Relaxed point defects in LaYO4 (Cm)

Each is one defect in a periodic cell, named by the atoms that it adds and removes. Nearby atoms may have rearranged, and its site needn't be the most stable one. Unless it was free, the lattice is the bulk crystal's, which may come from another functional.

Cd in place of one Y atom (CdLa9O36Y8, charge -1), loosely relaxed in r2SCAN:
54
Lattice="5.7692 3.9813 6.3897 4.2204 -5.9719 -6.4053 4.2204 5.9719 -6.4053" pbc="T T T"
O 8.333 -0.003 -10.357
Y 7.363 1.984 -9.854
O 6.411 -0.005 -8.668
O 9.712 2.029 -8.68
O 5.218 -3.967 -7.767
O 5.222 -0.015 -7.751
O 5.225 3.975 -7.767
O 8.538 2.02 -7.748
La 10.88 1.981 -6.458
La 7.55 0 -6.424
La 7.551 3.982 -6.385
La 4.224 5.97 -6.388
O 9.818 0.004 -5.755
O 9.839 3.98 -5.752
O 6.478 -1.98 -5.735
O 6.475 1.976 -5.735
O 10.879 1.98 -3.958
O 10.896 5.971 -3.956
O 4.215 -1.978 -3.936
O 7.562 -0.002 -3.946
O 4.212 1.974 -3.932
O 7.581 3.919 -3.938
Y 6.458 -1.993 -3.459
Y 9.796 -0.002 -3.467
Y 6.456 1.991 -3.462
Y 3.132 3.983 -3.454
Y 9.783 3.986 -3.469
Cd 6.412 5.97 -3.47
Y 3.115 -0.002 -3.447
O 2.199 -1.985 -2.266
O 8.877 -1.977 -2.266
O 5.548 0 -2.272
O 2.192 1.987 -2.267
O 8.877 1.978 -2.276
O 5.491 3.941 -2.275
O 8.944 5.968 -2.253
O 7.672 -1.985 -1.375
O 4.349 -0.001 -1.373
O 7.675 1.987 -1.38
O 7.718 5.966 -1.391
O 4.316 3.949 -1.347
La 6.652 3.996 -0.052
La 6.665 -0.003 -0.009
La 3.323 1.981 0.017
La 9.986 1.999 -0.016
La 9.981 5.961 -0.018
O 2.261 -0.001 0.555
O 8.918 7.947 0.648
O 8.931 0.02 0.652
O 5.613 1.991 0.652
O 8.905 3.976 0.661
O 3.36 2.052 2.466
O 6.654 3.986 2.453
Y 5.557 1.981 2.942

Cd in place of one Y atom (CdLa9O36Y8, charge +1), relaxed in r2SCAN:
54
Lattice="5.7692 3.9813 6.3897 4.2204 -5.9719 -6.4053 4.2204 5.9719 -6.4053" pbc="T T T"
O 8.247 -0.013 -10.397
Y 7.385 1.991 -9.857
O 9.756 2.029 -8.766
O 6.368 0.007 -8.658
O 5.218 -3.956 -7.81
O 5.174 0.039 -7.75
O 8.591 2.046 -7.815
O 5.251 3.989 -7.703
La 10.861 1.987 -6.492
La 4.231 -1.969 -6.391
La 7.536 -0.023 -6.419
La 4.262 2.009 -6.354
La 7.56 4.022 -6.378
O 9.778 0.01 -5.77
O 6.531 1.995 -5.755
O 9.859 4.01 -5.774
O 6.55 -2.113 -5.568
O 4.233 2.02 -3.971
O 10.85 1.991 -3.99
O 4.193 -1.904 -3.913
O 7.523 0.046 -3.944
O 7.622 3.92 -3.949
O 10.927 5.995 -3.932
Y 9.764 0.03 -3.496
Y 3.142 0.072 -3.486
Y 6.497 2.031 -3.464
Y 9.828 3.943 -3.511
Y 3.073 3.991 -3.495
Cd 6.188 5.738 -3.54
Y 6.352 -1.8 -3.359
O 8.034 7.057 -3.334
O 8.788 -2.043 -2.414
O 8.674 6.147 -2.376
O 2.185 -1.946 -2.261
O 5.54 0.082 -2.267
O 2.192 2.02 -2.303
O 8.882 1.983 -2.264
O 5.481 3.916 -2.262
O 7.671 -1.962 -1.416
O 4.345 0.01 -1.385
O 7.69 2.006 -1.359
O 4.281 3.971 -1.385
O 7.736 5.919 -1.309
La 3.319 1.968 -0.132
La 9.952 -1.969 -0.046
La 6.665 0.048 0.02
La 6.65 4.005 -0.047
O 8.937 0.049 0.648
O 2.238 0.07 0.565
O 8.928 4.002 0.641
O 8.901 7.959 0.611
O 5.545 2.044 0.716
O 6.711 4.054 2.428
Y 5.877 2.08 2.957

Cd in place of one Y atom (CdLa9O36Y8, charge +3, atomic moments summing to 1.8 μB), loosely relaxed in r2SCAN:
54
Lattice="5.7692 3.9813 6.3897 4.2204 -5.9719 -6.4053 4.2204 5.9719 -6.4053" pbc="T T T"
O 8.3 -0.053 -10.406
Y 7.223 -1.983 -9.927
Y 7.404 1.979 -9.864
O 9.785 1.955 -8.742
O 6.4 0.003 -8.635
O 5.205 -3.976 -7.791
O 8.646 2.047 -7.817
O 5.227 0.035 -7.736
O 5.316 4.088 -7.641
La 7.56 0.004 -6.387
La 10.855 2.011 -6.427
La 7.619 3.997 -6.36
La 4.288 -1.97 -6.346
La 4.31 2.039 -6.331
O 9.819 -0.003 -5.744
O 6.555 2.015 -5.732
O 9.853 4.028 -5.71
O 6.576 -2.042 -5.612
O 10.798 2.008 -3.954
O 4.215 -1.946 -3.91
O 7.543 0.04 -3.914
O 4.235 2.046 -3.926
O 7.587 3.916 -3.887
O 10.942 5.989 -3.909
Y 9.783 0.002 -3.474
Y 6.475 1.987 -3.462
Y 6.384 -1.812 -3.379
Y 3.169 0.046 -3.442
Y 9.808 4.014 -3.442
Cd 6.13 5.641 -3.222
O 8.665 -2.227 -2.45
O 5.526 0.063 -2.254
O 2.139 2.02 -2.328
O 8.861 6.09 -2.281
O 2.211 -1.963 -2.231
O 8.83 1.998 -2.223
O 5.537 3.819 -2.105
O 7.713 6.036 -1.506
O 7.651 -1.984 -1.376
O 7.68 2.02 -1.353
O 4.286 4.074 -1.449
O 4.348 0.01 -1.346
La 3.413 2.109 -0.236
La 9.895 -1.958 -0.02
La 6.658 0.052 0.038
La 6.728 4.011 0.087
O 8.935 0.043 0.65
O 8.878 7.955 0.611
O 2.329 0.149 0.658
O 8.982 4.032 0.663
O 5.578 2.064 0.759
O 2.965 0.904 1.755
O 6.724 4.001 2.489
Y 5.867 2.006 3.011

Cd in place of one Y atom (CdLa9O36Y8, atomic moments summing to 0.9 μB), loosely relaxed in r2SCAN:
54
Lattice="5.7692 3.9813 6.3897 4.2204 -5.9719 -6.4053 4.2204 5.9719 -6.4053" pbc="T T T"
La 8.44 0.001 -12.807
O 8.338 -0.007 -10.358
Y 7.337 1.983 -9.879
O 6.411 -0.01 -8.652
O 9.715 2.025 -8.669
O 5.214 -3.964 -7.774
O 5.216 -0.01 -7.766
O 8.549 2.004 -7.783
O 5.218 3.967 -7.775
La 7.549 -0.002 -6.407
La 4.225 1.984 -6.393
La 10.879 1.978 -6.431
La 7.542 3.996 -6.4
O 9.813 -0.004 -5.751
O 9.821 3.973 -5.754
O 6.493 -1.985 -5.743
O 6.492 1.976 -5.737
O 10.868 1.99 -3.956
O 10.883 5.961 -3.959
O 4.214 -1.99 -3.939
O 7.551 -0.001 -3.943
O 4.217 1.989 -3.931
O 7.565 3.941 -3.939
Y 6.456 -1.985 -3.469
Y 9.792 -0.001 -3.461
Y 6.455 1.985 -3.46
Y 3.109 3.981 -3.47
Y 9.769 3.983 -3.474
Cd 6.402 5.966 -3.5
Y 3.116 0.001 -3.443
O 2.192 -1.993 -2.267
O 8.849 -1.983 -2.279
O 5.539 -0.002 -2.288
O 2.188 1.995 -2.271
O 8.843 1.986 -2.282
O 5.495 3.948 -2.254
O 8.911 5.964 -2.234
O 7.657 -1.997 -1.382
O 4.348 -0.003 -1.383
O 7.658 1.998 -1.377
O 4.325 3.963 -1.38
O 7.697 5.96 -1.413
La 6.648 -0.005 -0.024
La 3.32 1.967 0.008
La 9.99 1.992 -0.019
La 6.663 3.986 -0.014
O 2.26 -0.001 0.538
O 8.917 0.015 0.641
O 8.913 7.946 0.647
O 5.603 1.994 0.653
O 8.915 3.979 0.664
O 3.349 2.03 2.471
O 6.648 3.983 2.457
Y 5.557 1.982 2.938

Cd in place of one Y atom (CdLa9O36Y8, charge +2, atomic moments summing to 0.9 μB), loosely relaxed in r2SCAN:
54
Lattice="5.7692 3.9813 6.3897 4.2204 -5.9719 -6.4053 4.2204 5.9719 -6.4053" pbc="T T T"
Y 7.252 2.173 -9.815
O 6.695 -0.009 -8.867
O 9.556 1.92 -8.704
O 5.486 -0.023 -7.975
O 5.178 -3.98 -7.806
O 5.218 4.001 -7.771
O 8.497 2.057 -7.717
La 7.518 -0.003 -6.416
La 10.854 1.978 -6.389
La 4.238 2.03 -6.334
La 7.537 3.972 -6.319
O 9.776 0 -5.763
O 6.457 -1.993 -5.74
O 6.506 1.996 -5.7
O 9.815 3.971 -5.721
O 6.233 5.977 -5.705
O 5.232 5.936 -4.637
O 4.184 -1.973 -3.943
O 7.48 0.006 -3.945
O 10.838 1.943 -3.931
O 4.213 1.97 -3.896
O 7.588 3.955 -3.908
O 10.85 6.006 -3.932
Y 6.41 -1.99 -3.477
Y 9.721 -0.002 -3.502
Y 9.787 3.976 -3.455
Y 3.131 0 -3.439
Y 6.458 1.98 -3.425
Y 3.021 3.791 -3.39
Cd 6.784 5.972 -3.152
O 8.718 -1.987 -2.415
O 8.824 1.986 -2.255
O 5.37 4.04 -2.264
O 2.198 -1.944 -2.242
O 5.452 -0.011 -2.226
O 2.183 1.941 -2.238
O 8.992 5.954 -2.145
O 7.589 -2.02 -1.429
O 4.279 -0.006 -1.291
O 7.64 1.994 -1.348
O 4.283 3.924 -1.32
O 7.817 5.999 -1.184
La 9.81 -1.993 -0.281
La 6.61 0.006 -0.001
La 9.965 1.968 -0.02
La 6.682 3.99 0.026
La 3.302 2.002 0.062
O 8.905 -0.057 0.727
O 5.568 2.003 0.653
O 8.968 3.976 0.651
O 8.903 8.04 0.775
O 3.335 1.997 2.456
O 6.64 3.987 2.462
Y 5.542 1.992 2.922
